Relaxed structures from a DFT study of SiH2I2 adsorbed on Co/Si-terminated CoSi2(110)

They can include metastable forms and reference structures, such as a clean host or a free molecule. Learned potentials proposed many of the starting structures, and made any amorphous part.

A slab (Co30H2I2Si61), relaxed in rev-vdW-DF2 with the first 54 atoms held:
95
Lattice="11.3475 0 0 -3.7825 10.6985 0 0 0 25" pbc="T T F"
Co 0 0 6
Si 6.935 0.446 6
Si 9.456 1.337 6
Co 5.043 1.783 6
Si 0.63 2.229 6
Si 3.152 3.12 6
Co -1.261 3.566 6
Si 5.674 4.012 6
Si 8.195 4.904 6
Co 3.783 5.349 6
Si -0.63 5.795 6
Si 1.891 6.687 6
Co -2.522 7.132 6
Si 4.413 7.578 6
Si 6.935 8.47 6
Co 2.522 8.915 6
Si -1.891 9.361 6
Si 0.63 10.253 6
Si 1.261 0.446 7.891
Co 8.195 0.892 7.891
Si 3.783 1.337 7.891
Si 6.304 2.229 7.891
Co 1.891 2.675 7.891
Si 8.826 3.12 7.891
Si 0 4.012 7.891
Co 6.935 4.458 7.891
Si 2.522 4.904 7.891
Si 5.043 5.795 7.891
Co 0.63 6.241 7.891
Si 7.565 6.687 7.891
Si -1.261 7.578 7.891
Co 5.674 8.024 7.891
Si 1.261 8.47 7.891
Si 3.782 9.361 7.891
Co -0.63 9.807 7.891
Si 6.304 10.253 7.891
Co 0 0 9.783
Si 6.935 0.446 9.783
Si 9.456 1.337 9.783
Co 5.043 1.783 9.783
Si 0.63 2.229 9.783
Si 3.152 3.12 9.783
Co -1.261 3.566 9.783
Si 5.674 4.012 9.783
Si 8.195 4.904 9.783
Co 3.783 5.349 9.783
Si -0.63 5.795 9.783
Si 1.891 6.687 9.783
Co -2.522 7.132 9.783
Si 4.413 7.578 9.783
Si 6.935 8.47 9.783
Co 2.522 8.915 9.783
Si -1.891 9.361 9.783
Si 0.63 10.253 9.783
Co 1.896 2.68 11.6
Co 6.921 4.454 11.622
Co 0.644 6.233 11.609
Co -0.629 9.82 11.613
Si 1.26 0.454 11.697
Co 8.184 0.902 11.683
Si 3.804 1.349 11.741
Si 6.261 2.232 11.737
Si 8.831 3.143 11.696
Si -0.003 4.01 11.703
Si 2.551 4.912 11.743
Si 5.013 5.769 11.736
Si 7.587 6.672 11.694
Si -1.254 7.578 11.691
Co 5.673 8.007 11.676
Si 1.262 8.469 11.681
Si 3.773 9.356 11.675
Si 6.308 10.251 11.684
Si 6.874 0.41 13.486
Si 9.529 1.368 13.496
Si 3.032 3.08 13.538
Si 5.748 4.041 13.536
Si 4.357 7.578 13.492
Si 7.005 8.487 13.502
Co 0.017 0.008 13.552
Si 0.685 2.267 13.596
Co -1.259 3.593 13.567
Si 8.165 4.89 13.568
Si -0.548 5.827 13.574
Si 1.818 6.681 13.555
Co -2.496 7.114 13.556
Co 2.505 8.907 13.553
Si -1.832 9.368 13.572
Si 0.572 10.205 13.55
Co 5.014 1.817 13.693
Co 3.788 5.309 13.694
I 4.888 1.587 16.381
I 3.534 5.408 16.379
H 6.631 4.355 16.658
Si 5.328 3.893 17.199
H 5.25 3.865 18.684

A slab (Co30H2I2Si61), relaxed in rev-vdW-DF2 with the first 54 atoms held:
95
Lattice="11.3475 0 0 -3.7825 10.6985 0 0 0 25" pbc="T T F"
Co 0 0 6
Si 6.935 0.446 6
Si 9.456 1.337 6
Co 5.043 1.783 6
Si 0.63 2.229 6
Si 3.152 3.12 6
Co -1.261 3.566 6
Si 5.674 4.012 6
Si 8.195 4.904 6
Co 3.783 5.349 6
Si -0.63 5.795 6
Si 1.891 6.687 6
Co -2.522 7.132 6
Si 4.413 7.578 6
Si 6.935 8.47 6
Co 2.522 8.915 6
Si -1.891 9.361 6
Si 0.63 10.253 6
Si 1.261 0.446 7.891
Co 8.195 0.892 7.891
Si 3.783 1.337 7.891
Si 6.304 2.229 7.891
Co 1.891 2.675 7.891
Si 8.826 3.12 7.891
Si 0 4.012 7.891
Co 6.935 4.458 7.891
Si 2.522 4.904 7.891
Si 5.043 5.795 7.891
Co 0.63 6.241 7.891
Si 7.565 6.687 7.891
Si -1.261 7.578 7.891
Co 5.674 8.024 7.891
Si 1.261 8.47 7.891
Si 3.782 9.361 7.891
Co -0.63 9.807 7.891
Si 6.304 10.253 7.891
Co 0 0 9.783
Si 6.935 0.446 9.783
Si 9.456 1.337 9.783
Co 5.043 1.783 9.783
Si 0.63 2.229 9.783
Si 3.152 3.12 9.783
Co -1.261 3.566 9.783
Si 5.674 4.012 9.783
Si 8.195 4.904 9.783
Co 3.783 5.349 9.783
Si -0.63 5.795 9.783
Si 1.891 6.687 9.783
Co -2.522 7.132 9.783
Si 4.413 7.578 9.783
Si 6.935 8.47 9.783
Co 2.522 8.915 9.783
Si -1.891 9.361 9.783
Si 0.63 10.253 9.783
Co 8.191 0.887 11.628
Co 6.935 4.474 11.612
Co 0.616 6.248 11.626
Co 5.691 8.018 11.611
Co -0.634 9.789 11.646
Si 1.255 0.437 11.684
Si 3.795 1.322 11.688
Si 6.302 2.24 11.689
Co 1.895 2.679 11.688
Si 8.823 3.122 11.688
Si -0.018 4.02 11.689
Si 2.523 4.929 11.693
Si 5.034 5.802 11.703
Si 1.279 8.467 11.705
Si 3.785 9.344 11.698
Si 6.31 10.25 11.691
Si 7.601 6.702 11.758
Si -1.299 7.558 11.755
Si 6.962 0.436 13.54
Si 9.429 1.328 13.543
Co 5.06 1.781 13.549
Si 0.547 2.205 13.487
Si 3.235 3.162 13.486
Si 8.121 4.868 13.545
Si -0.572 5.788 13.549
Si -1.883 9.387 13.527
Si 0.646 10.248 13.544
Co 10.06 3.586 13.56
Si 5.711 4.04 13.567
Co 3.78 5.39 13.566
Si 1.843 6.662 13.568
Si 4.496 7.623 13.581
Si 6.859 8.457 13.57
Co 2.537 8.89 13.571
Co 7.56 10.679 13.559
Co 8.829 7.119 13.713
H 5.94 6.104 16.157
I -2.385 7.257 16.396
Si 7.003 5.905 17.179
I 7.576 3.537 17.36
H 6.656 6.434 18.526

A slab (Co30H2I2Si61), relaxed in rev-vdW-DF2 with the first 54 atoms held:
95
Lattice="11.3475 0 0 -3.7825 10.6985 0 0 0 25" pbc="T T F"
Co 0 0 6
Si 6.935 0.446 6
Si 9.456 1.337 6
Co 5.043 1.783 6
Si 0.63 2.229 6
Si 3.152 3.12 6
Co -1.261 3.566 6
Si 5.674 4.012 6
Si 8.195 4.904 6
Co 3.783 5.349 6
Si -0.63 5.795 6
Si 1.891 6.687 6
Co -2.522 7.132 6
Si 4.413 7.578 6
Si 6.935 8.47 6
Co 2.522 8.915 6
Si -1.891 9.361 6
Si 0.63 10.253 6
Si 1.261 0.446 7.891
Co 8.195 0.892 7.891
Si 3.783 1.337 7.891
Si 6.304 2.229 7.891
Co 1.891 2.675 7.891
Si 8.826 3.12 7.891
Si 0 4.012 7.891
Co 6.935 4.458 7.891
Si 2.522 4.904 7.891
Si 5.043 5.795 7.891
Co 0.63 6.241 7.891
Si 7.565 6.687 7.891
Si -1.261 7.578 7.891
Co 5.674 8.024 7.891
Si 1.261 8.47 7.891
Si 3.782 9.361 7.891
Co -0.63 9.807 7.891
Si 6.304 10.253 7.891
Co 0 0 9.783
Si 6.935 0.446 9.783
Si 9.456 1.337 9.783
Co 5.043 1.783 9.783
Si 0.63 2.229 9.783
Si 3.152 3.12 9.783
Co -1.261 3.566 9.783
Si 5.674 4.012 9.783
Si 8.195 4.904 9.783
Co 3.783 5.349 9.783
Si -0.63 5.795 9.783
Si 1.891 6.687 9.783
Co -2.522 7.132 9.783
Si 4.413 7.578 9.783
Si 6.935 8.47 9.783
Co 2.522 8.915 9.783
Si -1.891 9.361 9.783
Si 0.63 10.253 9.783
Co 8.18 0.893 11.633
Co 1.912 2.664 11.603
Co 0.625 6.242 11.618
Co -0.63 9.827 11.606
Si 1.251 0.448 11.704
Si 6.274 2.196 11.739
Si 8.849 3.099 11.689
Si 0.015 4.003 11.689
Co 6.927 4.444 11.732
Si 2.519 4.901 11.683
Si 5.027 5.808 11.684
Si 7.569 6.696 11.681
Si -1.255 7.596 11.68
Co 5.676 8.034 11.669
Si 1.261 8.476 11.688
Si 3.763 9.362 11.695
Si 6.31 10.274 11.698
Si 3.817 1.345 11.758
Si 8.35 4.943 13.447
Si 6.978 0.44 13.547
Si 5.548 3.98 13.463
Si 1.842 6.691 13.539
Co -2.49 7.158 13.536
Si 4.362 7.568 13.508
Si 6.99 8.495 13.508
Co 0.001 0.032 13.572
Si 9.423 1.32 13.557
Si 0.731 2.254 13.578
Si 3.055 3.118 13.571
Co -1.217 3.531 13.553
Co 3.749 5.351 13.553
Si -0.572 5.801 13.573
Co 2.499 8.931 13.568
Si -1.839 9.407 13.58
Si 0.546 10.181 13.552
Co 5.039 1.759 13.707
I 4.805 1.604 16.382
H 8.032 1.934 16.361
I 6.997 4.992 16.774
Si 6.961 2.573 17.175
H 7.063 2.31 18.636

A slab (Co30H2I2Si61), relaxed in rev-vdW-DF2 with the first 54 atoms held:
95
Lattice="11.3475 0 0 -3.7825 10.6985 0 0 0 25" pbc="T T F"
Co 0 0 6
Si 6.935 0.446 6
Si 9.456 1.337 6
Co 5.043 1.783 6
Si 0.63 2.229 6
Si 3.152 3.12 6
Co -1.261 3.566 6
Si 5.674 4.012 6
Si 8.195 4.904 6
Co 3.783 5.349 6
Si -0.63 5.795 6
Si 1.891 6.687 6
Co -2.522 7.132 6
Si 4.413 7.578 6
Si 6.935 8.47 6
Co 2.522 8.915 6
Si -1.891 9.361 6
Si 0.63 10.253 6
Si 1.261 0.446 7.891
Co 8.195 0.892 7.891
Si 3.783 1.337 7.891
Si 6.304 2.229 7.891
Co 1.891 2.675 7.891
Si 8.826 3.12 7.891
Si 0 4.012 7.891
Co 6.935 4.458 7.891
Si 2.522 4.904 7.891
Si 5.043 5.795 7.891
Co 0.63 6.241 7.891
Si 7.565 6.687 7.891
Si -1.261 7.578 7.891
Co 5.674 8.024 7.891
Si 1.261 8.47 7.891
Si 3.782 9.361 7.891
Co -0.63 9.807 7.891
Si 6.304 10.253 7.891
Co 0 0 9.783
Si 6.935 0.446 9.783
Si 9.456 1.337 9.783
Co 5.043 1.783 9.783
Si 0.63 2.229 9.783
Si 3.152 3.12 9.783
Co -1.261 3.566 9.783
Si 5.674 4.012 9.783
Si 8.195 4.904 9.783
Co 3.783 5.349 9.783
Si -0.63 5.795 9.783
Si 1.891 6.687 9.783
Co -2.522 7.132 9.783
Si 4.413 7.578 9.783
Si 6.935 8.47 9.783
Co 2.522 8.915 9.783
Si -1.891 9.361 9.783
Si 0.63 10.253 9.783
Co 8.194 0.878 11.614
Co 6.921 4.465 11.611
Co 0.644 6.245 11.622
Co 5.669 8.019 11.601
Si 1.258 0.447 11.685
Si 3.792 1.342 11.677
Si 6.304 2.229 11.679
Co 1.892 2.691 11.674
Si 8.819 3.121 11.69
Si -0.021 4.026 11.695
Si 2.552 4.928 11.737
Si 5.013 5.787 11.742
Si 7.567 6.69 11.703
Si -1.266 7.557 11.696
Si 1.303 8.469 11.739
Si 3.76 9.349 11.741
Co -0.618 9.797 11.677
Si 6.307 10.244 11.698
Si 6.991 0.492 13.549
Si 0.562 2.211 13.505
Si 3.205 3.118 13.496
Si 1.816 6.658 13.536
Si 4.531 7.618 13.537
Si -1.952 9.336 13.503
Si 0.681 10.286 13.493
Si 9.401 1.33 13.57
Co 5.061 1.79 13.551
Co 10.061 3.585 13.555
Si 5.744 4.016 13.553
Si 8.117 4.875 13.572
Si -0.602 5.809 13.568
Co 8.824 7.109 13.565
Si 6.879 8.431 13.596
Co 7.551 10.689 13.552
Co 3.776 5.39 13.694
Co 2.549 8.882 13.693
I 4.031 5.291 16.378
I 2.683 9.113 16.38
H 0.936 6.349 16.649
Si 2.239 6.808 17.196
H 2.31 6.833 18.681
